Relaxed structures from a DFT study of Mn on Ga's site at the As core of the 90° Shockley partial in GaAs (F-43m)

They can include metastable forms and reference structures, such as a clean host or a free molecule. Learned potentials proposed many of the starting structures, and made any amorphous part.

The defect in the dipole's cell (As288Ga287Mn, charge -1, net moment 3 μB), relaxed in r2SCAN:
576
Lattice="19.6274 -19.6999 0.0151 21.968 19.6999 -0.0305 0 0 16.0337" pbc="T T T"
As 22.616 -13.537 0.008
Ga 17.982 -12.716 0.007
As 10.975 -10.255 0.016
As 17.964 -10.255 0.008
As 24.877 -10.232 0.006
Ga 20.286 -9.435 0.008
As 20.33 -6.977 0.012
As 27.207 -6.986 0.015
Ga 29.511 -6.201 0.035
Ga 8.595 -6.11 0.014
Ga 15.706 -6.141 0.003
Ga 22.649 -6.148 0.01
As 8.502 -3.654 0.015
As 15.838 -3.685 0
As 22.78 -3.691 0.013
Ga 3.804 -2.86 0.008
Ga 18.201 -2.872 0.008
Ga 25.1 -2.851 0.004
As 18.545 -0.428 0.009
Ga 1.092 0.417 0.01
Ga 20.868 0.418 -0.004
As 21.144 2.868 0.007
As 28.142 2.853 0.004
As 14.358 2.996 -0.004
Ga 30.549 3.603 0.023
Ga 16.642 3.741 0.006
Ga 23.475 3.706 0.007
As 30.584 6.1 0.022
As 16.712 6.175 0.008
As 23.583 6.163 0.005
Ga 32.919 6.95 -0.014
Ga 19.005 6.984 0.002
Ga 25.912 6.983 0.008
As 12.129 9.408 -0.011
As 19.024 9.431 0
As 25.945 9.445 -0.001
Ga 14.429 10.191 0.023
Ga 21.319 10.263 -0.007
Ga 28.271 10.269 0.005
As 21.279 12.718 -0.017
As 28.245 12.733 -0.011
Ga 16.684 13.455 -0.016
Ga 23.58 13.547 -0.018
As 29.575 -3.754 0.052
As 3.436 -0.411 0.072
Ga 7.903 0.4 0.058
As 14.405 12.626 0.057
Ga 31.87 -3.005 0.222
Ga 13.891 0.613 0.275
As 32.406 -0.621 0.736
Ga 11.645 0.606 1.306
As 34.698 -0.635 1.75
Ga 12.18 -6.048 1.942
As 12.244 -3.565 1.854
Ga 39.242 0.427 1.935
As 10.966 2.928 1.898
Ga 8.698 7.01 1.949
As 16.958 -16.819 1.989
Ga 19.265 -15.988 2.004
As 19.158 -13.535 2.007
As 26.039 -13.505 1.991
Ga 14.454 -12.751 2.008
Ga 21.466 -12.716 2.009
As 14.461 -10.265 2.006
As 21.436 -10.261 2.01
As 28.303 -10.259 1.995
Ga 30.615 -9.515 2.009
Ga 9.814 -9.385 2.023
Ga 16.797 -9.436 2.014
Ga 23.739 -9.431 2.013
As 30.61 -7.091 2.019
As 16.843 -6.967 2.022
As 23.772 -6.979 2.015
As 9.829 -6.892 2.014
Ga 19.182 -6.154 2.018
Ga 26.077 -6.167 2.014
As 5.021 -3.662 2.02
As 19.314 -3.695 2.026
As 26.169 -3.712 2.016
Ga 35.11 -3.047 1.999
Ga 21.653 -2.859 2.015
Ga 28.47 -2.915 2.034
Ga 14.691 -2.81 1.984
As 28.74 -0.459 1.986
As 21.957 -0.409 2.016
Ga 17.509 0.402 2.041
Ga 24.3 0.433 1.981
As 4.228 2.875 1.996
As 17.719 2.859 2.011
As 24.624 2.88 2.013
Ga 34.114 3.556 1.986
Ga 20.021 3.692 2.014
Ga 26.995 3.683 2.018
Ga 6.484 3.754 1.961
Ga 13.21 3.814 1.974
As 20.129 6.148 2.007
As 34.085 6.066 1.983
As 13.267 6.233 2.005
As 27.079 6.152 2.013
Ga 29.43 6.949 2.029
Ga 15.575 6.971 2.012
Ga 22.436 6.986 2.008
As 15.583 9.404 2.021
As 22.472 9.445 2
As 29.459 9.44 2.009
Ga 17.871 10.23 2.006
Ga 24.785 10.277 2.001
As 17.834 12.677 1.998
As 24.759 12.738 1.991
Ga 20.114 13.523 1.987
Ga 27.077 13.578 1.995
As 20.001 15.976 1.967
Ga 22.278 16.819 1.968
As 21.936 19.274 1.965
Ga 32.898 -6.323 2.106
Ga 7.343 -2.786 2.061
As 15.216 -0.401 2.067
Ga 4.637 0.426 2.061
As 31.671 2.761 2.098
As 32.869 -3.899 2.222
As 7.022 -0.334 2.202
Ga 31.002 0.372 2.442
As 11.757 -0.359 3.639
Ga 35.713 0.412 3.841
Ga 11.195 -2.747 3.915
As 38.087 -0.432 3.896
Ga 9.852 3.799 3.926
As 9.841 6.23 3.946
As 20.424 -16.822 4.008
Ga 22.718 -15.995 4.018
As 15.668 -13.544 4.007
As 22.61 -13.544 4.014
Ga 17.99 -12.719 4.011
Ga 24.902 -12.722 4.01
As 10.979 -10.258 4.021
As 17.969 -10.26 4.013
As 24.862 -10.276 4.014
Ga 27.158 -9.478 4.005
Ga 13.303 -9.386 4.002
Ga 20.288 -9.441 4.015
As 20.331 -6.984 4.018
As 27.159 -7.046 4.016
As 13.326 -6.896 3.983
Ga 29.468 -6.335 4.019
Ga 22.644 -6.152 4.018
Ga 15.685 -6.11 4.024
Ga 8.674 -5.994 4.024
As 29.457 -3.921 4.014
As 36.248 -3.782 4.015
As 22.766 -3.698 4.02
As 15.785 -3.644 4.037
As 8.699 -3.486 4.03
Ga 3.779 -2.871 4.011
Ga 18.171 -2.853 4.03
Ga 25.079 -2.871 4.017
As 3.427 -0.418 4.011
As 25.343 -0.417 4.013
Ga 1.105 0.422 3.982
Ga 27.646 0.404 3.958
As 28.14 2.835 4.041
As 14.283 2.865 3.963
As 21.151 2.87 4.02
As 35.403 2.853 3.968
As 7.566 2.999 3.991
Ga 16.582 3.669 4.008
Ga 23.48 3.708 4.016
Ga 37.737 3.696 3.962
As 16.684 6.122 4.012
As 23.592 6.17 4.012
Ga 32.934 6.946 3.996
Ga 12.134 7.009 4.009
Ga 18.982 6.951 4.011
Ga 25.921 6.999 4.01
As 12.129 9.435 4.016
As 19.014 9.403 4.005
As 25.966 9.469 4.003
Ga 14.442 10.174 4.034
Ga 21.309 10.248 4.004
Ga 28.298 10.313 4.002
As 21.272 12.705 3.992
As 28.304 12.797 3.994
Ga 16.694 13.469 4.01
Ga 23.57 13.536 3.991
As 23.452 15.991 3.976
Ga 18.855 16.816 3.967
As 18.523 -0.41 4.093
Ga 14.059 0.392 4.056
Ga 20.867 0.419 4.051
Ga 30.564 3.612 4.101
As 30.589 6.103 4.059
As 14.432 12.599 4.065
Ga 31.674 -3.059 4.211
Ga 8.062 0.609 4.29
As 31.145 -0.656 4.74
Ga 10.303 0.597 5.329
As 28.871 -0.614 5.814
As 34.814 -0.481 5.881
Ga 39.244 0.421 5.918
As 10.934 2.921 5.909
As 16.946 -16.824 6.004
Ga 19.258 -15.997 6.014
As 19.153 -13.541 6.019
As 26.036 -13.504 6.029
Ga 14.503 -12.702 6.012
Ga 21.462 -12.723 6.021
As 21.43 -10.267 6.022
As 28.306 -10.261 6.009
As 14.484 -10.232 6.004
Ga 30.609 -9.488 6.036
Ga 9.817 -9.386 6.024
Ga 16.816 -9.423 6.017
Ga 23.732 -9.441 6.017
As 30.605 -7.059 6.044
As 16.859 -6.963 6.015
As 23.76 -6.992 6.024
As 9.829 -6.894 6.026
Ga 19.195 -6.152 6.023
Ga 26.065 -6.198 6.023
Ga 12.178 -6.048 6.008
As 26.135 -3.752 6.029
As 4.993 -3.69 6.011
As 19.328 -3.697 6.023
As 12.233 -3.561 6.009
Ga 28.434 -3.019 6.001
Ga 21.666 -2.863 6.03
Ga 35.086 -2.948 5.991
Ga 7.301 -2.805 6.012
As 21.996 -0.416 6.044
Ga 24.313 0.441 6.036
As 4.221 2.879 6.012
As 17.697 2.858 6.023
As 24.62 2.888 6.026
Ga 13.227 3.707 5.977
Ga 20.014 3.681 6.021
Ga 26.976 3.705 6.016
Ga 34.23 3.688 6.015
Ga 6.488 3.756 6.02
As 20.123 6.141 6.018
As 13.253 6.156 5.998
As 27.074 6.168 6.019
As 34.151 6.154 5.999
Ga 15.557 6.935 6.017
Ga 8.703 7 5.968
Ga 22.433 6.976 6.015
Ga 29.416 6.989 6.031
As 15.583 9.372 6.028
As 22.467 9.436 6.009
As 29.453 9.465 6.013
Ga 17.872 10.208 6.009
Ga 24.781 10.264 6.007
As 17.847 12.653 6
As 24.747 12.723 5.997
Ga 20.12 13.526 5.994
Ga 27.062 13.556 5.992
As 20.012 15.984 5.975
Ga 22.289 16.828 5.981
As 21.968 19.287 5.96
Ga 32.906 -6.313 6.071
As 32.882 -3.882 6.127
Ga 14.649 -2.782 6.065
As 6.737 -0.396 6.095
Ga 4.452 0.415 6.053
Ga 17.336 0.412 6.094
As 31.905 2.824 6.114
As 14.939 -0.333 6.209
Ga 32.584 0.439 6.35
As 10.192 -0.385 7.64
Ga 10.814 -2.771 7.914
Ga 35.923 0.384 7.868
Ga 9.866 3.769 7.929
As 20.414 -16.823 8.026
Ga 22.708 -15.996 8.027
As 15.673 -13.532 8.022
As 22.615 -13.538 8.027
Ga 17.994 -12.71 8.027
Ga 24.898 -12.678 8.021
As 10.981 -10.245 8.032
As 17.97 -10.249 8.027
As 24.876 -10.234 8.023
Ga 13.316 -9.411 8.013
Ga 20.291 -9.432 8.028
Ga 27.181 -9.434 8.013
As 20.334 -6.973 8.032
As 27.205 -6.987 8.028
As 13.36 -6.938 7.992
Ga 29.511 -6.204 8.045
Ga 8.595 -6.109 8.031
Ga 15.711 -6.137 8.023
Ga 22.653 -6.147 8.033
As 36.245 -3.806 7.971
As 8.501 -3.653 8.032
As 15.844 -3.681 8.021
As 22.784 -3.687 8.038
As 29.565 -3.748 8.039
Ga 3.803 -2.859 8.029
Ga 18.208 -2.868 8.035
Ga 25.109 -2.859 8.039
As 18.559 -0.426 8.04
As 25.526 -0.415 7.976
As 38.22 -0.44 7.955
Ga 1.083 0.417 8.041
Ga 20.889 0.417 8.042
Ga 27.912 0.427 7.969
As 35.434 2.823 8.003
As 7.621 2.881 8.001
As 21.148 2.868 8.03
As 28.187 2.87 7.996
As 14.357 2.995 8.014
Ga 16.641 3.742 8.026
Ga 23.478 3.704 8.032
Ga 37.743 3.707 7.996
As 30.596 6.131 8.024
As 9.834 6.204 7.968
As 16.711 6.175 8.028
As 23.583 6.162 8.024
Ga 12.132 6.978 8
Ga 19.003 6.984 8.021
Ga 25.912 6.98 8.027
Ga 32.939 6.964 8.007
As 12.129 9.41 8.014
As 19.024 9.43 8.02
As 25.945 9.443 8.016
Ga 14.438 10.167 8.027
Ga 21.319 10.265 8.013
Ga 28.269 10.274 8.019
As 14.425 12.595 8.045
As 21.279 12.72 8.005
As 28.243 12.737 8.005
Ga 16.696 13.452 7.993
Ga 23.579 13.549 8.002
As 23.466 16.004 7.993
Ga 18.857 16.797 7.979
As 3.43 -0.41 8.097
Ga 7.899 0.4 8.076
Ga 30.586 3.65 8.062
Ga 31.881 -3.053 8.176
Ga 13.888 0.613 8.294
As 32.459 -0.656 8.563
Ga 11.642 0.606 9.322
As 34.693 -0.635 9.725
As 12.245 -3.564 9.87
As 10.965 2.928 9.915
As 16.957 -16.82 10.029
Ga 19.265 -15.987 10.032
As 19.159 -13.533 10.03
As 26.039 -13.503 10.01
Ga 14.463 -12.743 10.028
Ga 21.468 -12.712 10.03
As 14.467 -10.258 10.025
As 21.442 -10.256 10.03
As 28.302 -10.254 10.014
Ga 30.607 -9.5 10.03
Ga 9.817 -9.382 10.041
Ga 16.802 -9.43 10.033
Ga 23.745 -9.423 10.032
As 30.602 -7.071 10.044
As 16.851 -6.961 10.041
As 23.786 -6.97 10.035
As 9.83 -6.889 10.03
Ga 26.092 -6.151 10.033
Ga 19.191 -6.148 10.04
Ga 12.181 -6.045 9.96
As 5.02 -3.663 10.04
As 19.332 -3.689 10.05
As 26.208 -3.694 10.043
Ga 35.125 -3.049 9.984
Ga 21.677 -2.852 10.047
Ga 14.691 -2.808 10.002
As 22.034 -0.407 10.042
As 28.836 -0.439 10.046
Ga 24.417 0.422 10.031
Ga 39.227 0.424 10
As 4.228 2.876 10.016
As 17.719 2.863 10.03
As 24.648 2.876 10.026
Ga 34.142 3.572 10.008
Ga 20.021 3.695 10.034
Ga 27.017 3.668 10.039
Ga 6.484 3.756 9.98
Ga 13.208 3.815 9.991
As 27.09 6.143 10.023
As 34.097 6.078 10.004
As 13.267 6.233 10.023
As 20.129 6.15 10.026
Ga 8.698 7.014 9.968
Ga 15.574 6.973 10.032
Ga 22.436 6.987 10.027
Ga 29.432 6.963 10.042
As 15.581 9.407 10.042
As 22.471 9.446 10.019
As 29.459 9.449 10.02
Ga 17.869 10.233 10.023
Ga 24.785 10.277 10.018
As 17.83 12.679 10.016
As 24.758 12.738 10.01
Ga 20.111 13.525 10.009
Ga 27.076 13.577 10.014
As 19.995 15.978 9.996
Ga 22.273 16.82 9.995
As 21.926 19.275 10.007
Ga 32.915 -6.379 10.083
As 32.913 -3.973 10.142
Ga 28.522 -2.898 10.054
Ga 7.342 -2.787 10.079
As 15.216 -0.399 10.084
Ga 4.636 0.427 10.082
Ga 17.508 0.405 10.061
As 31.691 2.838 10.11
As 7.021 -0.334 10.221
Ga 31.11 0.455 10.215
As 11.756 -0.36 11.654
Ga 11.194 -2.748 11.932
As 38.008 -0.436 11.944
Ga 35.571 0.362 11.94
Ga 9.853 3.801 11.943
As 20.428 -16.82 12.032
Ga 22.722 -15.989 12.038
As 15.655 -13.557 12.029
As 22.616 -13.536 12.033
Ga 17.981 -12.725 12.032
Ga 24.909 -12.708 12.029
As 10.981 -10.255 12.038
As 17.969 -10.263 12.032
As 24.876 -10.257 12.032
Ga 13.303 -9.385 12.021
Ga 20.291 -9.438 12.034
Ga 27.172 -9.447 12.025
As 20.344 -6.979 12.037
As 27.188 -7.005 12.037
As 13.327 -6.895 12
Ga 29.49 -6.245 12.048
Ga 15.686 -6.108 12.042
Ga 22.662 -6.141 12.04
Ga 8.674 -5.995 12.041
As 36.224 -3.779 12.031
As 22.809 -3.685 12.044
As 8.699 -3.487 12.046
Ga 3.777 -2.872 12.032
Ga 18.173 -2.85 12.045
As 3.428 -0.418 12.033
Ga 1.107 0.423 12.01
As 35.363 2.824 12.013
As 14.283 2.866 11.979
As 21.159 2.87 12.031
As 7.568 2.999 12.008
Ga 16.58 3.675 12.026
Ga 23.492 3.704 12.031
Ga 37.705 3.679 11.992
As 16.682 6.129 12.033
As 9.841 6.232 11.963
As 23.597 6.167 12.024
Ga 12.133 7.014 12.025
Ga 18.98 6.956 12.028
Ga 25.928 6.993 12.024
Ga 32.932 6.95 12.019
As 12.126 9.44 12.032
As 19.01 9.408 12.023
As 25.969 9.464 12.017
Ga 21.306 10.25 12.022
Ga 28.3 10.31 12.021
As 21.268 12.706 12.012
As 28.305 12.794 12.011
Ga 16.681 13.474 12.024
Ga 23.568 13.536 12.01
As 23.449 15.99 11.999
Ga 18.833 16.821 11.992
As 29.525 -3.809 12.066
As 15.787 -3.642 12.053
Ga 31.822 -3.107 12.13
Ga 25.135 -2.847 12.06
As 18.535 -0.409 12.103
As 25.506 -0.406 12.067
Ga 14.056 0.393 12.07
Ga 20.887 0.417 12.056
As 28.163 2.856 12.068
As 30.588 6.128 12.062
Ga 14.438 10.183 12.056
As 14.419 12.607 12.087
As 31.949 -0.68 12.175
Ga 27.884 0.397 12.151
Ga 30.556 3.649 12.154
Ga 8.066 0.61 12.306
Ga 10.305 0.599 13.345
Ga 39.215 0.414 13.937
As 10.935 2.922 13.925
As 16.938 -16.828 14.023
Ga 19.252 -15.996 14.032
As 19.153 -13.539 14.037
As 26.039 -13.501 14.046
Ga 14.469 -12.728 14.03
Ga 21.463 -12.715 14.038
As 14.472 -10.251 14.02
As 21.44 -10.257 14.039
As 28.305 -10.257 14.026
Ga 30.605 -9.479 14.049
Ga 9.816 -9.388 14.042
Ga 16.805 -9.433 14.033
Ga 23.745 -9.42 14.034
As 16.856 -6.97 14.03
As 23.791 -6.966 14.043
As 9.828 -6.896 14.043
Ga 19.193 -6.155 14.036
Ga 26.102 -6.143 14.046
Ga 12.177 -6.049 14.025
As 4.996 -3.694 14.027
As 19.331 -3.7 14.034
As 12.232 -3.562 14.024
Ga 35.068 -2.957 14.024
Ga 21.67 -2.863 14.038
Ga 7.303 -2.806 14.029
As 34.552 -0.543 13.968
As 22.006 -0.417 14.045
Ga 24.333 0.432 14.034
As 4.226 2.88 14.029
As 17.698 2.858 14.035
As 24.623 2.884 14.04
Ga 34.102 3.618 14.033
Ga 13.228 3.708 13.992
Ga 20.016 3.682 14.031
Ga 26.979 3.708 14.047
Ga 6.491 3.758 14.036
As 20.124 6.142 14.031
As 34.115 6.109 14.019
As 13.254 6.157 14.012
As 27.075 6.17 14.037
Ga 15.554 6.947 14.038
Ga 8.704 7.004 13.984
Ga 22.436 6.975 14.028
As 22.469 9.434 14.023
As 29.454 9.459 14.033
Ga 17.867 10.215 14.027
Ga 24.783 10.261 14.021
As 17.835 12.66 14.018
As 24.749 12.72 14.011
Ga 20.11 13.528 14.013
Ga 27.064 13.553 14.009
As 19.996 15.985 13.996
Ga 22.276 16.829 13.999
As 21.95 19.287 13.977
As 30.598 -7.05 14.062
Ga 32.893 -6.299 14.105
As 26.237 -3.69 14.059
Ga 14.647 -2.782 14.078
Ga 28.546 -2.832 14.075
As 29.185 -0.461 14.078
As 6.743 -0.397 14.111
Ga 4.461 0.417 14.068
Ga 17.333 0.413 14.098
As 31.779 2.718 14.103
Ga 29.421 6.98 14.056
As 15.575 9.387 14.054
As 32.858 -3.875 14.178
As 14.936 -0.333 14.22
Mn 32.032 0.184 14.379
As 10.195 -0.385 15.656
Ga 10.816 -2.772 15.931
Ga 27.826 0.401 15.941
Ga 35.819 0.369 15.872
Ga 9.868 3.77 15.945
As 20.419 -16.824 16.036
Ga 22.711 -15.994 16.041
As 15.658 -13.542 16.035
Ga 24.899 -12.676 16.037
Ga 13.308 -9.419 16.028
Ga 27.181 -9.432 16.03
As 13.356 -6.944 16.007
As 36.224 -3.807 16.009
As 25.454 -0.408 16.021
As 38.154 -0.439 15.953
As 35.39 2.813 16.005
As 7.623 2.881 16.017
Ga 37.708 3.695 16.003
As 9.836 6.204 15.982
Ga 12.135 6.977 16.013
As 23.468 16.002 16.002
Ga 18.835 16.802 15.999
